Relaxed structures from a DFT study of BH2Cl adsorbed on Ir(111)

They can include metastable forms and reference structures, such as a clean host or a free molecule. Learned potentials proposed many of the starting structures, and made any amorphous part.

A slab (BClH2Ir96), relaxed in rev-vdW-DF2 with the first 64 atoms held:
100
Lattice="10.9144 0 0 -5.4572 9.4522 0 0 0 27.5" pbc="T T F"
Ir 1.364 0.788 6
Ir 4.093 0.788 6
Ir 6.822 0.788 6
Ir 9.55 0.788 6
Ir 0 3.151 6
Ir 2.729 3.151 6
Ir 5.457 3.151 6
Ir 8.186 3.151 6
Ir -1.364 5.514 6
Ir 1.364 5.514 6
Ir 4.093 5.514 6
Ir 6.822 5.514 6
Ir -2.729 7.877 6
Ir 0 7.877 6
Ir 2.729 7.877 6
Ir 5.457 7.877 6
Ir 0 0 8.228
Ir 2.729 0 8.228
Ir 5.457 0 8.228
Ir 8.186 0 8.228
Ir -1.364 2.363 8.228
Ir 1.364 2.363 8.228
Ir 4.093 2.363 8.228
Ir 6.822 2.363 8.228
Ir -2.729 4.726 8.228
Ir 0 4.726 8.228
Ir 2.729 4.726 8.228
Ir 5.457 4.726 8.228
Ir -4.093 7.089 8.228
Ir -1.364 7.089 8.228
Ir 1.364 7.089 8.228
Ir 4.093 7.089 8.228
Ir 0 1.575 10.456
Ir 2.729 1.575 10.456
Ir 5.457 1.575 10.456
Ir 8.186 1.575 10.456
Ir -1.364 3.938 10.456
Ir 1.364 3.938 10.456
Ir 4.093 3.938 10.456
Ir 6.822 3.938 10.456
Ir -2.729 6.301 10.456
Ir 0 6.301 10.456
Ir 2.729 6.301 10.456
Ir 5.457 6.301 10.456
Ir -4.093 8.665 10.456
Ir -1.364 8.665 10.456
Ir 1.364 8.665 10.456
Ir 4.093 8.665 10.456
Ir 1.364 0.788 12.684
Ir 4.093 0.788 12.684
Ir 6.822 0.788 12.684
Ir 9.55 0.788 12.684
Ir 0 3.151 12.684
Ir 2.729 3.151 12.684
Ir 5.457 3.151 12.684
Ir 8.186 3.151 12.684
Ir -1.364 5.514 12.684
Ir 1.364 5.514 12.684
Ir 4.093 5.514 12.684
Ir 6.822 5.514 12.684
Ir -2.729 7.877 12.684
Ir 0 7.877 12.684
Ir 2.729 7.877 12.684
Ir 5.457 7.877 12.684
Ir -1.361 2.358 14.893
Ir 1.374 2.357 14.895
Ir 4.102 2.369 14.905
Ir 6.825 2.387 14.94
Ir -2.726 4.725 14.896
Ir 0.006 4.726 14.893
Ir 2.738 4.726 14.896
Ir 5.467 4.737 14.915
Ir -1.384 7.074 14.94
Ir 1.368 7.089 14.898
Ir 4.091 7.09 14.883
Ir 6.817 7.075 14.915
Ir -5.452 9.444 14.896
Ir -2.729 9.441 14.905
Ir 2.73 9.449 14.898
Ir 0.002 9.451 14.897
Ir 8.211 1.546 17.081
Ir 0.019 1.561 17.079
Ir 2.747 1.565 17.086
Ir 5.464 1.559 17.087
Ir -1.299 3.901 17.06
Ir 1.386 3.929 17.079
Ir 4.09 3.92 17.081
Ir 6.858 3.906 17.122
Ir -2.683 6.286 17.123
Ir 0.038 6.294 17.081
Ir 2.74 6.292 17.073
Ir 5.433 6.315 17.143
Ir -4.079 8.676 17.081
Ir -1.347 8.667 17.087
Ir 1.376 8.658 17.081
Ir 4.106 8.659 17.073
Cl 7.464 5.147 19.261
B 5.683 6.17 19.288
H 4.931 5.392 19.82
H 5.979 7.213 19.817

A slab (BClH2Ir96), relaxed in rev-vdW-DF2 with the first 64 atoms held:
100
Lattice="10.9144 0 0 -5.4572 9.4522 0 0 0 27.5" pbc="T T F"
Ir 1.364 0.788 6
Ir 4.093 0.788 6
Ir 6.822 0.788 6
Ir 9.55 0.788 6
Ir 0 3.151 6
Ir 2.729 3.151 6
Ir 5.457 3.151 6
Ir 8.186 3.151 6
Ir -1.364 5.514 6
Ir 1.364 5.514 6
Ir 4.093 5.514 6
Ir 6.822 5.514 6
Ir -2.729 7.877 6
Ir 0 7.877 6
Ir 2.729 7.877 6
Ir 5.457 7.877 6
Ir 0 0 8.228
Ir 2.729 0 8.228
Ir 5.457 0 8.228
Ir 8.186 0 8.228
Ir -1.364 2.363 8.228
Ir 1.364 2.363 8.228
Ir 4.093 2.363 8.228
Ir 6.822 2.363 8.228
Ir -2.729 4.726 8.228
Ir 0 4.726 8.228
Ir 2.729 4.726 8.228
Ir 5.457 4.726 8.228
Ir -4.093 7.089 8.228
Ir -1.364 7.089 8.228
Ir 1.364 7.089 8.228
Ir 4.093 7.089 8.228
Ir 0 1.575 10.456
Ir 2.729 1.575 10.456
Ir 5.457 1.575 10.456
Ir 8.186 1.575 10.456
Ir -1.364 3.938 10.456
Ir 1.364 3.938 10.456
Ir 4.093 3.938 10.456
Ir 6.822 3.938 10.456
Ir -2.729 6.301 10.456
Ir 0 6.301 10.456
Ir 2.729 6.301 10.456
Ir 5.457 6.301 10.456
Ir -4.093 8.665 10.456
Ir -1.364 8.665 10.456
Ir 1.364 8.665 10.456
Ir 4.093 8.665 10.456
Ir 1.364 0.788 12.684
Ir 4.093 0.788 12.684
Ir 6.822 0.788 12.684
Ir 9.55 0.788 12.684
Ir 0 3.151 12.684
Ir 2.729 3.151 12.684
Ir 5.457 3.151 12.684
Ir 8.186 3.151 12.684
Ir -1.364 5.514 12.684
Ir 1.364 5.514 12.684
Ir 4.093 5.514 12.684
Ir 6.822 5.514 12.684
Ir -2.729 7.877 12.684
Ir 0 7.877 12.684
Ir 2.729 7.877 12.684
Ir 5.457 7.877 12.684
Ir 0.01 0.012 14.918
Ir 2.73 0.003 14.885
Ir 5.457 -0.001 14.896
Ir 8.191 0.001 14.895
Ir -1.341 2.359 14.923
Ir 1.379 2.357 14.92
Ir 4.088 2.361 14.893
Ir 6.824 2.362 14.901
Ir -2.716 4.722 14.9
Ir 0.017 4.712 14.918
Ir 2.726 4.713 14.911
Ir 5.453 4.72 14.896
Ir -4.087 7.095 14.895
Ir -1.357 7.089 14.909
Ir 1.367 7.082 14.896
Ir 4.095 7.085 14.897
Ir -0.032 1.548 17.134
Ir 5.467 1.568 17.081
Ir 8.168 1.567 17.075
Ir 4.142 3.948 17.072
Ir 6.832 3.939 17.078
Ir -1.381 3.955 17.077
Ir -2.72 6.301 17.081
Ir 0.005 6.316 17.079
Ir 2.745 6.316 17.075
Ir 5.474 6.299 17.078
Ir -4.071 8.639 17.07
Ir 4.091 8.642 17.073
Ir -1.361 8.678 17.082
Ir 1.373 8.661 17.078
Ir 2.761 1.572 17.173
Ir 1.378 3.96 17.204
B 1.954 2.591 18.885
H 1.461 4.032 18.858
Cl 0.363 1.69 19.536
H 2.698 2.769 19.817
